Relaxed point defects in Mg3Se2S (Cc)

Each is one defect in a periodic cell, named by the atoms that it adds and removes. Nearby atoms may have rearranged, and its site needn't be the most stable one. Unless it was free, the lattice is the bulk crystal's, which may come from another functional.

Mn in place of one Mg atom (Mg23MnS8Se16, charge +2, atomic moments summing to 3 μB), relaxed in r2SCAN+rVV10:
48
Lattice="-5.943 6.1895 6.7325 -5.943 -6.1895 6.7325 8.3428 6.1895 6.7328" pbc="T T T"
Mg -1.139 -1.021 3.322
Mn -1.237 3.012 3.487
S -2.236 1.076 4.192
Se 1.055 3.158 4.176
Mg -5.928 -5.305 6.741
Mg -2.338 -2.998 6.79
Mg -5.826 -0.947 6.848
Mg -2.341 0.978 6.76
Mg -5.951 3.172 6.833
Mg 4.843 5.129 6.805
Mg 1.121 3.172 6.884
Mg -2.241 5.121 6.881
S -3.52 -1.001 7.596
Se 0.037 1.016 7.639
Se -3.517 3.062 7.637
Se 3.554 3.062 7.58
S 7.155 5.167 7.621
S 0.047 5.203 7.651
Mg -3.553 -0.865 10.035
Mg 3.543 3.013 10.15
Mg 0.016 5.26 10.123
Mg -3.473 7.155 10.106
Mg 0.106 0.993 10.205
Mg -6.964 1.156 10.158
Mg -3.492 3.025 10.217
Mg 3.654 7.226 10.186
Mg 0.012 9.198 10.17
Se -8.144 -1.097 10.915
Se -1.196 -1.078 10.986
S -4.694 1.039 11.011
S 2.435 0.998 11.026
Se -8.321 3.14 10.972
Se -4.712 5.14 10.996
Se 2.424 5.144 11.038
S -1.195 7.222 10.979
Se 2.45 9.311 11.016
Se -1.059 3.117 11.058
Mg -1.203 7.161 13.434
Mg -4.724 0.972 13.473
Mg -1.263 3.167 13.601
Mg -4.638 5.141 13.556
Se -9.465 1.042 14.287
Se -2.323 1.011 14.386
Se -5.881 3.065 14.356
S -2.326 5.198 14.378
Se 1.193 7.247 14.363
Se 1.253 3.087 14.554
Mg -2.401 5.214 16.807

Mn in place of one Mg atom (Mg23MnS8Se16, charge -3, atomic moments summing to 4.2 μB), loosely relaxed in r2SCAN+rVV10:
48
Lattice="-5.943 6.1895 6.7325 -5.943 -6.1895 6.7325 8.3428 6.1895 6.7328" pbc="T T T"
Mg -1.106 -1.087 3.303
Se 1.03 3.128 4.229
S -2.22 0.859 4.312
Mg -5.747 -1.043 6.632
Mg -2.303 0.956 6.711
Mg -2.464 -3.035 6.828
Mg 1.191 3.173 6.756
Mg -2.217 5.126 6.824
Mg 4.841 5.137 6.77
Mg -6.017 3.148 7.097
Se -3.477 3.05 7.611
Se 3.622 3.05 7.618
S 7.133 5.279 7.579
S -3.506 -0.977 7.665
Se 0.05 1.066 7.707
S 0.047 5.139 7.712
Mn -7.768 -3.104 9.976
Mg 3.963 7.705 10.007
Mg -3.636 -1.032 10.128
Mg -6.919 1.267 10.072
Mg -3.534 3.018 10.192
Mg 3.491 3.022 10.218
Mg 0.05 5.192 10.194
Mg -3.545 7.302 10.249
Mg 0.008 9.193 10.205
Mg 0.136 1.06 10.281
Se 2.522 5.327 10.83
Se -1.193 -1.051 10.943
S 2.497 0.866 10.886
S -4.669 0.998 11.01
Se -8.384 3.147 11.024
Se -4.679 5.159 11.034
S -1.194 7.196 10.959
Se -8.138 -0.796 11.059
Se -1.12 3.12 11.171
Se 2.313 9.325 11.215
Mg 2.485 0.948 13.334
Mg -4.818 0.908 13.447
Mg -1.208 7.131 13.414
Mg -4.696 5.173 13.575
Mg -1.105 3.154 14.056
Se -2.437 0.948 14.244
Se 1.468 3.069 14.244
S -2.413 5.24 14.308
Se 1.181 7.085 14.281
Se -9.458 0.982 14.423
Se -5.943 3.051 14.358
Mg -2.117 4.886 16.753

Mn in place of one Mg atom (Mg23MnS8Se16, charge -2, atomic moments summing to 3.9 μB), loosely relaxed in r2SCAN+rVV10:
48
Lattice="-5.943 6.1895 6.7325 -5.943 -6.1895 6.7325 8.3428 6.1895 6.7328" pbc="T T T"
Mg -1.135 -0.997 3.361
Mn -1.541 2.961 3.375
Se 1.06 3.101 4.22
S -2.292 0.899 4.328
Mg -5.813 -1.02 6.735
Mg -2.417 -3.021 6.815
Mg -2.318 0.965 6.753
Mg 1.157 3.164 6.757
Mg -2.233 5.116 6.811
Mg 4.869 5.145 6.795
Mg -5.962 3.178 6.885
S -3.522 -0.992 7.642
Se -3.518 3.056 7.649
Se 3.601 3.063 7.604
S 7.177 5.21 7.625
Se 0.061 1.04 7.698
S 0.053 5.16 7.679
Mg -3.622 -1.037 10.11
Mg 0.055 5.241 10.149
Mg 3.858 7.482 10.077
Mg -7.016 1.062 10.176
Mg -3.525 3.004 10.209
Mg 3.558 3.063 10.185
Mg -3.504 7.282 10.197
Mg -0.006 9.205 10.177
Mg 0.126 1.038 10.26
Se 2.508 5.297 10.909
Se -8.273 -0.973 11.016
Se -1.187 -1.049 10.974
S -4.702 0.994 10.993
S 2.473 0.99 10.964
Se -8.301 3.12 10.993
Se -4.678 5.148 11.015
S -1.17 7.208 10.989
Se -1.113 3.139 11.089
Se 2.374 9.349 11.064
Mg -4.779 0.926 13.449
Mg 2.421 0.974 13.427
Mg -1.169 7.141 13.446
Mg -4.667 5.156 13.575
Mg -1.117 3.162 13.752
Se -2.38 0.995 14.279
Se -5.924 3.052 14.341
Se 1.351 3.087 14.33
S -2.356 5.206 14.338
Se 1.231 7.209 14.345
Se -9.462 0.999 14.36
Mg -2.29 5.153 16.797

Ti in place of one Mg atom (Mg23S8Se16Ti, charge +2), loosely relaxed in r2SCAN+rVV10:
48
Lattice="-5.943 6.1895 6.7325 -5.943 -6.1895 6.7325 8.3428 6.1895 6.7328" pbc="T T T"
Mg -1.162 -0.934 3.449
Mg -1.177 2.98 3.543
S -2.359 1.002 4.293
Se 1.24 3.137 4.255
Ti -5.935 -5.225 6.735
Mg -2.351 -2.934 6.758
Mg -5.796 -0.963 6.789
Mg -2.335 0.958 6.765
Mg -5.903 3.109 6.788
Mg 1.197 3.19 6.825
Mg -2.251 5.06 6.754
Mg 4.79 5.171 6.8
S -3.527 -1.007 7.641
Se -3.523 3.059 7.641
Se 3.627 3.058 7.64
S 0.012 5.191 7.619
S 7.253 5.306 7.592
Se 0.079 1.039 7.651
Mg -3.537 -0.945 10.104
Mg -0.005 5.242 10.074
Mg -6.982 1.035 10.173
Mg 0.034 1.042 10.189
Mg -3.547 3.003 10.198
Mg 3.611 3.094 10.175
Mg 3.665 7.226 10.222
Mg -0.014 9.193 10.172
Mg -3.487 7.225 10.268
Se -8.275 -1.039 10.945
Se -1.137 -1.046 11.005
S -4.695 1.006 11.004
Se -8.266 3.116 10.954
Se -1.127 3.139 11.009
Se -4.711 5.137 11
Se 2.391 5.15 11.001
S -1.172 7.195 10.975
Se 2.404 9.316 10.996
S 2.434 1.01 11.15
Mg -1.182 7.141 13.436
Mg -4.748 0.953 13.455
Mg -1.272 3.152 13.529
Mg -4.654 5.129 13.568
Se -9.603 1.029 14.29
Se 1.307 2.943 14.32
Se -2.348 1.035 14.402
Se -5.93 3.041 14.355
S -2.328 5.18 14.38
Se 1.218 7.224 14.356
Mg -2.327 5.159 16.822

Ti in place of one Mg atom (Mg23S8Se16Ti, atomic moments summing to 1.6 μB), loosely relaxed in r2SCAN+rVV10:
48
Lattice="-5.943 6.1895 6.7325 -5.943 -6.1895 6.7325 8.3428 6.1895 6.7328" pbc="T T T"
Mg -1.184 -0.961 3.384
Mg -1.19 3.011 3.472
S -2.351 1.005 4.277
Se 1.235 3.127 4.266
Mg -2.374 0.958 6.735
Mg -2.368 -3.004 6.82
Mg -5.845 -1.033 6.825
Mg -5.951 3.157 6.824
Mg 1.19 3.173 6.819
Mg -2.265 5.14 6.82
Mg 4.847 5.148 6.824
S -3.533 -1.006 7.638
Se 0.033 1.036 7.62
Se -3.529 3.063 7.634
Se 3.61 3.057 7.621
S 0.043 5.181 7.637
S 7.156 5.146 7.655
Mg -3.552 -0.957 10.099
Mg 0.02 5.23 10.097
Mg -7.027 1.036 10.19
Mg 0.102 1.039 10.172
Mg -3.562 3.015 10.189
Mg 3.59 3.028 10.171
Mg -3.453 7.228 10.202
Mg 3.68 7.227 10.196
Mg 0.012 9.209 10.189
S 2.43 1.007 10.943
Se -8.288 -1.038 10.995
Se -1.149 -1.035 10.998
S -4.714 1.008 11.003
Se -8.28 3.12 10.998
Se -1.14 3.125 10.996
Se -4.717 5.152 10.999
Se 2.422 5.152 11
S -1.138 7.198 10.998
Se 2.432 9.316 11
Ti 2.402 0.943 13.444
Mg -4.744 0.958 13.463
Mg -1.169 7.145 13.457
Mg -1.192 3.17 13.551
Mg -4.648 5.151 13.554
Se -9.438 1.038 14.376
Se -2.345 1.036 14.37
Se -5.895 3.064 14.366
Se 1.224 3.087 14.381
S -2.334 5.183 14.356
Se 1.228 7.219 14.368
Mg -2.342 5.218 16.812

Ti in place of one Mg atom (Mg23S8Se16Ti, charge -2, atomic moments summing to 1.6 μB), loosely relaxed in r2SCAN+rVV10:
48
Lattice="-5.943 6.1895 6.7325 -5.943 -6.1895 6.7325 8.3428 6.1895 6.7328" pbc="T T T"
Mg -1.186 -0.982 3.322
Ti -1.145 3.025 3.926
Se 1.495 3.141 4.109
S -2.445 0.891 4.168
Mg 0.656 3.109 6.544
Mg -2.106 1.388 6.554
Mg -2.021 4.662 6.564
Mg -5.855 -5.209 6.826
Mg -2.44 -3.01 6.817
Mg -5.999 3.189 6.808
Mg -5.774 -1.03 6.9
Mg 4.777 5.1 6.865
S -3.415 -0.856 7.527
Se 3.423 3.064 7.582
S 7.131 5.194 7.599
S 0.108 5.224 7.744
Se 0.127 0.915 7.81
Se -3.682 3.065 7.766
Mg -3.468 -0.882 9.97
Mg -3.381 7.186 10.034
Mg -7.028 1.094 10.133
Mg 3.556 3.022 10.12
Mg 0.028 5.221 10.15
Mg 3.608 7.194 10.174
Mg -0.018 9.212 10.164
Mg 0.13 1.049 10.307
Mg -3.598 3.039 10.277
Se -8.398 -0.879 10.855
Se -1.131 -1.033 11.041
S -4.728 0.99 11.011
Se -8.303 3.138 10.961
Se -4.734 5.209 11.017
S -1.126 7.195 11.014
Se 2.41 9.328 10.972
S 2.429 1.059 11.084
Se -1.152 3.133 11.086
Se 2.408 5.118 11.063
Mg -4.755 0.933 13.479
Mg -1.259 7.204 13.476
Mg -4.649 5.119 13.574
Mg -1.046 3.182 13.66
Se -9.334 0.873 14.232
Se -5.928 3.045 14.338
S -2.332 5.165 14.345
Se 1.182 7.24 14.306
Se -2.342 1.064 14.351
Se 1.348 3.072 14.557
Mg -2.44 5.29 16.799

Ti in place of one Mg atom (Mg23S8Se16Ti, charge -4, atomic moments summing to 1.5 μB), relaxed in r2SCAN+rVV10:
48
Lattice="-5.943 6.1895 6.7325 -5.943 -6.1895 6.7325 8.3428 6.1895 6.7328" pbc="T T T"
Mg -0.981 -0.885 3.179
S -2.071 1.067 4.076
Se 1.249 3.141 4.443
Ti -5.358 -1.132 6.352
Mg -2.941 -2.943 6.492
Mg -2.937 0.762 6.46
Mg -5.728 -4.846 6.553
Mg -5.932 3.143 6.754
Mg -2.315 5.105 6.771
Mg 1.245 3.101 7.024
Mg 4.941 5.17 6.995
S 7.35 5.323 7.465
Se -0.148 1.026 7.604
S -0.029 5.15 7.581
Se -3.529 3.061 7.659
Se 3.696 3.053 7.816
S -3.421 -1.073 8.014
Mg -6.897 0.977 10.007
Mg -0.32 5.211 10.024
Mg -7.023 -3.09 10.075
Mg 0.075 1.002 10.138
Mg 0.01 9.212 10.132
Mg -3.64 2.967 10.199
Mg -3.486 7.292 10.239
Mg -3.463 -0.976 10.359
Se 2.046 5.095 10.619
Se -7.947 3.13 10.734
Mg 3.681 3.129 10.714
Mg 3.744 7.014 10.746
Se -8.287 -1.003 10.939
S 2.389 0.956 10.858
Se 2.431 9.315 10.917
Se -1.245 3.034 11.048
S -4.698 0.973 11.141
Se -4.624 5.166 11.055
S -1.197 7.26 11.053
Se -1.065 -1.061 11.162
Mg -1.107 7.173 13.541
Mg -4.729 0.992 13.627
Mg -1.205 3.121 13.635
Mg -4.764 5.153 13.624
Se 1.355 7.103 14.201
Se -6.066 3.063 14.322
Se 1.238 3.241 14.29
S -2.385 5.184 14.322
Se -9.392 0.959 14.451
Se -2.323 1.021 14.567
Mg -2.372 5.211 16.774

Ti in place of one Mg atom (Mg23S8Se16Ti, charge -3, atomic moments summing to 1.9 μB), loosely relaxed in r2SCAN+rVV10:
48
Lattice="-5.943 6.1895 6.7325 -5.943 -6.1895 6.7325 8.3428 6.1895 6.7328" pbc="T T T"
Mg -1.047 -0.919 3.22
Mg -1.171 3.043 3.415
S -2.239 1 4.184
Se 1.213 3.113 4.389
Ti -5.391 -1.222 6.418
Mg -2.929 -3.017 6.522
Mg -5.716 -4.84 6.566
Mg -2.632 0.85 6.634
Mg -5.993 3.187 6.813
Mg -2.289 5.103 6.787
Mg 1.286 3.127 6.971
Mg 4.923 5.17 6.965
S 7.312 5.358 7.51
Se -0.099 1.049 7.598
Se -3.556 3.057 7.633
S 0.009 5.152 7.579
Se 3.705 3.058 7.809
Se -3.445 7.111 7.754
S -3.358 -1.042 7.925
Mg -6.904 0.958 10.007
Mg -0.22 5.248 10.023
Mg 0.049 1.007 10.149
Mg 0.001 9.209 10.133
Mg -3.628 2.983 10.189
Mg -3.493 -0.996 10.29
Mg -3.465 7.256 10.264
Mg 3.679 7.136 10.436
Se 2.163 5.151 10.64
Mg 3.663 3.076 10.742
Se -7.987 3.095 10.759
S 2.353 0.938 10.867
Se -8.298 -1.013 10.962
Se -1.215 3.086 11.012
Se 2.425 9.325 10.967
Se -1.1 -1.064 11.131
S -4.687 0.971 11.094
Se -4.67 5.159 11.053
S -1.174 7.251 11.062
Mg -1.096 7.178 13.545
Mg -4.757 1.006 13.569
Mg -1.192 3.173 13.595
Mg -4.752 5.135 13.618
Se 1.375 7.089 14.2
Se -6.064 3.062 14.325
S -2.384 5.195 14.331
Se 1.214 3.194 14.365
Se -2.334 1.061 14.48
Mg -2.372 5.219 16.784

Ti in place of one Mg atom (Mg23S8Se16Ti, charge -1, atomic moments summing to 2 μB), loosely relaxed in r2SCAN+rVV10:
48
Lattice="-5.943 6.1895 6.7325 -5.943 -6.1895 6.7325 8.3428 6.1895 6.7328" pbc="T T T"
Mg -1.161 -0.974 3.439
Mg -1.182 2.999 3.492
S -2.349 0.997 4.31
Se 1.229 3.096 4.304
Mg 5.028 5.36 6.718
Mg -2.432 -3.065 6.849
Mg -5.855 -1.043 6.818
Mg -2.307 0.944 6.778
Mg -5.941 3.132 6.836
Mg -2.318 5.172 6.846
Mg 1.217 3.16 6.869
Se 3.685 3.191 7.537
S -3.542 -1.01 7.622
Se -3.518 3.039 7.635
S 0.018 5.183 7.626
Se 0.063 1.045 7.756
S 7.202 5.052 7.756
Mg -3.595 -0.993 10.08
Mg 3.651 3.067 10.079
Mg 0.021 5.234 10.086
Mg -7.041 1.027 10.179
Mg -3.583 3.024 10.19
Mg -3.465 7.22 10.154
Mg 3.681 7.233 10.206
Mg 0.016 9.193 10.17
Mg 0.158 1.024 10.433
S 2.554 1.036 10.812
Se -1.202 -1.092 10.918
Se -8.268 -1.05 11.02
S -4.724 0.997 10.989
Se -8.261 3.108 11.027
Se -1.171 3.162 10.965
Se 2.428 5.147 10.988
S -1.145 7.195 10.98
Se 2.438 9.332 11.002
Se -4.704 5.16 11.054
Ti 2.112 0.903 13.286
Mg -4.753 0.95 13.456
Mg -1.125 3.117 13.515
Mg -1.203 7.185 13.453
Mg -4.65 5.169 13.615
Se -9.608 1.018 14.337
Se -5.925 3.049 14.348
S -2.305 5.162 14.319
Se -2.382 1.063 14.391
Se 1.233 3.131 14.432
Se 1.211 7.206 14.356
Mg -2.294 5.212 16.768

Ti in place of one Mg atom (Mg23S8Se16Ti, charge +1, atomic moments summing to 0.9 μB), loosely relaxed in r2SCAN+rVV10:
48
Lattice="-5.943 6.1895 6.7325 -5.943 -6.1895 6.7325 8.3428 6.1895 6.7328" pbc="T T T"
Mg -1.179 -0.976 3.352
Ti -1.187 3.004 3.438
Se 1.2 3.116 4.204
S -2.351 1.073 4.273
Mg -5.922 -5.282 6.716
Mg -2.357 -3.013 6.803
Mg -5.828 -0.982 6.811
Mg -2.364 0.972 6.787
Mg -5.967 3.171 6.839
Mg 1.17 3.171 6.838
Mg 4.853 5.145 6.812
Mg -2.265 5.132 6.869
S -3.528 -1.013 7.618
Se 0.039 1.033 7.632
Se -3.541 3.065 7.649
Se 3.591 3.063 7.6
S 0.046 5.182 7.634
S 7.163 5.183 7.637
Mg -3.542 -0.911 10.069
Mg 0.017 5.234 10.1
Mg -3.446 7.17 10.145
Mg 0.102 1.028 10.194
Mg -7.025 1.054 10.184
Mg -3.554 3.013 10.21
Mg 3.565 3.013 10.159
Mg 3.623 7.239 10.177
Mg -0.004 9.202 10.177
Se -8.299 -1.109 10.996
Se -1.168 -1.047 10.991
S -4.729 1.005 11.007
S 2.424 1.009 11.003
Se -8.3 3.124 10.981
Se -1.123 3.125 11.017
Se -4.734 5.15 10.996
Se 2.423 5.144 11.003
S -1.16 7.197 10.99
Se 2.412 9.318 11.017
Mg -1.188 7.15 13.446
Mg -4.736 0.962 13.469
Mg -1.211 3.176 13.561
Mg -4.647 5.147 13.553
Se -9.471 1.037 14.327
Se -2.329 1.035 14.366
Se -5.892 3.064 14.359
Se 1.279 3.069 14.399
S -2.333 5.185 14.366
Se 1.209 7.225 14.373
Mg -2.41 5.221 16.81

V in place of one Mg atom (Mg23S8Se16V, charge +1, atomic moments summing to 1.8 μB), loosely relaxed in r2SCAN+rVV10:
48
Lattice="-5.943 6.1895 6.7325 -5.943 -6.1895 6.7325 8.3428 6.1895 6.7328" pbc="T T T"
Mg -1.159 -0.973 3.343
V -1.186 3.026 3.441
S -2.295 1.102 4.234
Se 1.152 3.119 4.215
Mg -5.92 -5.269 6.728
Mg -2.351 -3.006 6.798
Mg -5.829 -0.989 6.826
Mg -2.352 0.988 6.762
Mg -5.962 3.173 6.839
Mg 1.167 3.172 6.843
Mg 4.854 5.145 6.812
Mg -2.258 5.124 6.86
S -3.518 -1 7.605
Se 0.041 1.032 7.637
Se -3.537 3.065 7.65
Se 3.59 3.065 7.602
S 0.047 5.187 7.64
S 7.166 5.187 7.63
Mg -3.552 -0.917 10.059
Mg 0.024 5.243 10.107
Mg -3.454 7.183 10.137
Mg 0.109 1.021 10.199
Mg -7.009 1.071 10.176
Mg -3.535 3.015 10.213
Mg 3.567 3.019 10.162
Mg 3.651 7.25 10.184
Mg -0.001 9.204 10.178
Se -8.251 -1.111 10.972
Se -1.177 -1.051 10.99
S -4.716 1.009 11.007
S 2.434 1.009 11.011
Se -8.295 3.134 10.977
Se -1.105 3.125 11.025
Se -4.719 5.151 10.998
Se 2.435 5.156 11.014
S -1.166 7.204 10.99
Se 2.418 9.319 11.018
Mg -1.189 7.153 13.448
Mg -4.732 0.963 13.47
Mg -1.216 3.176 13.57
Mg -4.642 5.149 13.557
Se -9.46 1.037 14.316
Se -2.329 1.032 14.374
Se -5.888 3.066 14.359
Se 1.253 3.068 14.444
S -2.331 5.189 14.376
Se 1.211 7.228 14.367
Mg -2.392 5.217 16.821

V in place of one Mg atom (Mg23S8Se16V, charge -1, atomic moments summing to 2.9 μB), loosely relaxed in r2SCAN+rVV10:
48
Lattice="-5.943 6.1895 6.7325 -5.943 -6.1895 6.7325 8.3428 6.1895 6.7328" pbc="T T T"
Mg -1.15 -0.992 3.437
Mg -1.17 3.006 3.425
S -2.327 1.003 4.278
Se 1.236 3.103 4.279
Mg -2.309 0.943 6.747
Mg -5.838 -1.038 6.799
Mg -5.913 3.127 6.832
Mg 1.206 3.169 6.842
Mg -2.318 5.194 6.836
Mg 4.987 5.279 6.767
Mg -2.458 -3.097 6.858
S -3.525 -1.008 7.619
Se -3.493 3.042 7.628
Se 3.654 3.155 7.576
S 0.024 5.188 7.623
Se 0.065 1.041 7.715
Mg -3.577 -0.98 10.079
Mg 3.619 3.062 10.132
Mg 0.019 5.24 10.085
Mg -3.463 7.211 10.136
Mg -7.041 1.036 10.179
Mg -3.569 3.018 10.184
Mg 3.702 7.253 10.18
Mg 0.013 9.198 10.182
Mg 0.158 1.038 10.344
S 2.504 1.07 10.918
Se -8.268 -1.053 11
Se -1.178 -1.063 10.952
S -4.72 1.001 10.99
Se -8.276 3.106 11.037
Se -1.155 3.153 10.985
Se 2.432 5.184 10.971
S -1.149 7.197 10.993
Se 2.442 9.335 10.999
Se -4.692 5.148 11.054
V 2.061 0.843 13.351
Mg -4.746 0.958 13.458
Mg -1.127 3.169 13.542
Mg -1.19 7.182 13.464
Mg -4.644 5.151 13.612
Se -9.638 0.998 14.338
Se -2.353 1.068 14.361
Se -5.933 3.047 14.357
Se 1.265 3.112 14.356
S -2.314 5.187 14.365
Se 1.225 7.206 14.355
S 1.247 11.206 14.487
Mg -2.327 5.265 16.829

V in place of one Mg atom (Mg23S8Se16V, charge -3, atomic moments summing to 2.9 μB), loosely relaxed in r2SCAN+rVV10:
48
Lattice="-5.943 6.1895 6.7325 -5.943 -6.1895 6.7325 8.3428 6.1895 6.7328" pbc="T T T"
Mg -1.209 2.972 3.398
Mg -1.165 -0.949 3.575
Se 1.164 3.053 4.323
S -2.389 1.03 4.364
Mg 5.288 5.634 6.529
Mg -5.931 -1.062 6.812
Mg -2.273 0.947 6.839
Mg -5.918 3.394 6.762
Mg -2.365 5.165 6.817
Mg -2.489 -3.096 6.895
Mg 1.25 3.125 6.9
Se 3.747 3.278 7.446
S -3.596 -1.004 7.58
S 0 5.16 7.6
Se -3.524 3.03 7.65
Se 0.094 1.033 7.84
S 7.205 5.103 7.957
Mg -3.694 -1.046 10.035
Mg 3.701 3.146 9.981
Mg -7.075 1.058 10.133
Mg -0.007 5.224 10.061
Mg -0.05 9.156 10.135
Mg -3.615 3.033 10.2
Mg -3.474 7.209 10.155
Mg 3.656 7.215 10.186
Se -1.321 -1.166 10.785
Mg 0.222 0.964 10.786
S 2.651 1.169 10.756
Se -1.204 3.172 10.936
Se 2.379 9.291 10.929
Se -8.241 -1.062 10.981
S -4.759 0.986 10.974
Se 2.398 5.149 10.972
S -1.16 7.162 11.01
Se -8.265 3.116 11.079
Se -4.689 5.163 11.143
V 2.141 0.631 13.136
Mg -4.76 0.93 13.448
Mg -1.053 3.043 13.489
Mg -1.193 7.2 13.508
Mg -4.594 5.171 13.707
Se -5.937 3.033 14.313
Se 1.33 2.986 14.344
Se 1.265 7.307 14.305
Se -9.619 0.983 14.359
Se -2.404 1.048 14.381
S -2.235 5.127 14.386
Mg -2.343 5.258 16.898

V in place of one Mg atom (Mg23S8Se16V, charge -2, atomic moments summing to 3.2 μB), loosely relaxed in r2SCAN+rVV10:
48
Lattice="-5.943 6.1895 6.7325 -5.943 -6.1895 6.7325 8.3428 6.1895 6.7328" pbc="T T T"
Mg -1.13 -0.965 3.322
Mg -1.138 3.032 3.334
S -2.246 1.022 4.193
Se 1.228 3.104 4.34
V -5.371 -1.06 6.484
Mg -2.586 -2.976 6.726
Mg -2.581 0.882 6.65
Mg -5.957 3.104 6.799
Mg -2.288 5.136 6.759
Mg 1.22 3.117 6.902
Mg 4.871 5.141 6.941
Se -0.057 1.019 7.618
Se -3.527 3.084 7.633
S 0.013 5.163 7.57
S 7.231 5.186 7.605
Se 3.651 3.013 7.73
S -3.357 -1.023 7.902
Mg -0.151 5.211 10.023
Mg -6.964 0.983 10.052
Mg 0.097 1.017 10.175
Mg -3.593 2.978 10.182
Mg -3.484 7.237 10.191
Mg -0.006 9.198 10.167
Mg -3.506 -0.978 10.267
Mg 3.598 3.063 10.391
Mg 3.686 7.144 10.412
Se 2.214 5.13 10.747
Se -8.283 -1.047 10.94
Se -8.168 3.079 10.903
S 2.415 0.975 10.974
Se -1.191 3.079 11.014
Se -4.696 5.139 11.019
S -1.186 7.21 11.009
Se 2.421 9.328 10.965
Se -1.092 -1.054 11.118
S -4.716 0.995 11.071
Mg 2.41 1.039 13.445
Mg -4.719 0.983 13.539
Mg -1.084 7.131 13.493
Mg -1.106 3.157 13.592
Mg -4.692 5.138 13.585
Se -5.997 3.055 14.34
Se 1.34 3.183 14.275
S -2.345 5.17 14.34
Se 1.351 7.091 14.252
Se -9.469 0.989 14.372
Se -2.312 1.055 14.475
Mg -2.352 5.224 16.798

V in place of one Mg atom (Mg23S8Se16V, atomic moments summing to 2.5 μB), loosely relaxed in r2SCAN+rVV10:
48
Lattice="-5.943 6.1895 6.7325 -5.943 -6.1895 6.7325 8.3428 6.1895 6.7328" pbc="T T T"
Mg -1.158 -0.998 3.342
V -1.276 2.941 3.521
Se 1.19 3.151 4.235
S -2.377 0.908 4.285
Mg -5.946 -5.214 6.744
Mg -2.376 -3.011 6.811
Mg -5.854 -1.029 6.843
Mg -2.364 0.943 6.759
Mg -5.933 3.183 6.803
Mg 1.182 3.181 6.8
Mg 4.867 5.149 6.816
Mg -2.26 5.166 6.806
S -3.536 -1.013 7.637
Se 0.045 1.038 7.631
Se -3.509 3.073 7.619
Se 3.601 3.069 7.617
S 0.045 5.191 7.633
S 7.185 5.181 7.619
Mg -3.565 -0.943 10.094
Mg 0.004 5.239 10.096
Mg 0.119 1.031 10.191
Mg -7.007 1.076 10.168
Mg -3.531 3.029 10.182
Mg 3.569 3.021 10.176
Mg 3.649 7.201 10.184
Mg -3.477 7.25 10.174
Mg 0.012 9.209 10.181
Se -8.251 -1 10.971
Se -1.156 -1.04 10.991
S -4.701 1.035 10.995
S 2.432 1.012 11.011
Se -8.295 3.123 10.989
Se -1.117 3.122 11.014
Se 2.398 5.139 11.015
Se -4.707 5.157 10.991
S -1.16 7.21 10.993
Se 2.444 9.32 10.982
Mg -4.736 0.966 13.457
Mg -1.173 7.155 13.455
Mg -1.165 3.178 13.573
Mg -4.638 5.151 13.552
Se -9.475 1.041 14.346
Se 1.235 7.251 14.346
Se -2.333 1.034 14.363
Se -5.897 3.069 14.357
Se 1.253 3.081 14.417
S -2.327 5.189 14.368
Mg -2.334 5.245 16.831

V in place of one Mg atom (Mg23S8Se16V, charge +2, atomic moments summing to 1 μB), loosely relaxed in r2SCAN+rVV10:
48
Lattice="-5.943 6.1895 6.7325 -5.943 -6.1895 6.7325 8.3428 6.1895 6.7328" pbc="T T T"
Mg -1.143 -0.981 3.329
V -1.176 3.029 3.434
S -2.276 1.202 4.231
Se 1.093 3.108 4.151
Mg -5.904 -5.32 6.712
Mg -2.332 -2.998 6.795
Mg -5.814 -0.94 6.819
Mg -2.343 1.001 6.81
Mg 4.846 5.136 6.801
Mg -5.975 3.165 6.858
Mg 1.149 3.17 6.877
Mg -2.248 5.115 6.907
S -3.517 -0.999 7.6
Se 0.048 1.024 7.635
Se 3.573 3.064 7.581
S 0.054 5.193 7.641
S 7.153 5.184 7.632
Se -3.544 3.068 7.661
Mg -3.537 -0.876 10.043
Mg 3.562 3.02 10.144
Mg 0.034 5.248 10.113
Mg -3.433 7.133 10.108
Mg 0.109 1.013 10.202
Mg -6.994 1.11 10.176
Mg -3.525 3.013 10.233
Mg 3.615 7.264 10.168
Mg -0.002 9.203 10.172
Se -8.243 -1.212 10.962
Se -1.185 -1.058 10.984
S -4.722 1.007 11.016
S 2.44 1.01 11.009
Se -8.305 3.149 10.975
Se -1.084 3.125 11.036
Se -4.724 5.149 10.998
Se 2.447 5.156 11.02
S -1.17 7.206 10.982
Se 2.414 9.321 11.039
Mg -1.202 7.156 13.434
Mg -4.721 0.969 13.479
Mg -1.247 3.175 13.568
Mg -4.639 5.141 13.555
Se -9.456 1.044 14.294
Se -2.313 1.028 14.373
Se -5.878 3.064 14.359
S -2.326 5.19 14.37
Se 1.187 7.222 14.384
Se 1.293 3.066 14.519
Mg -2.443 5.208 16.796
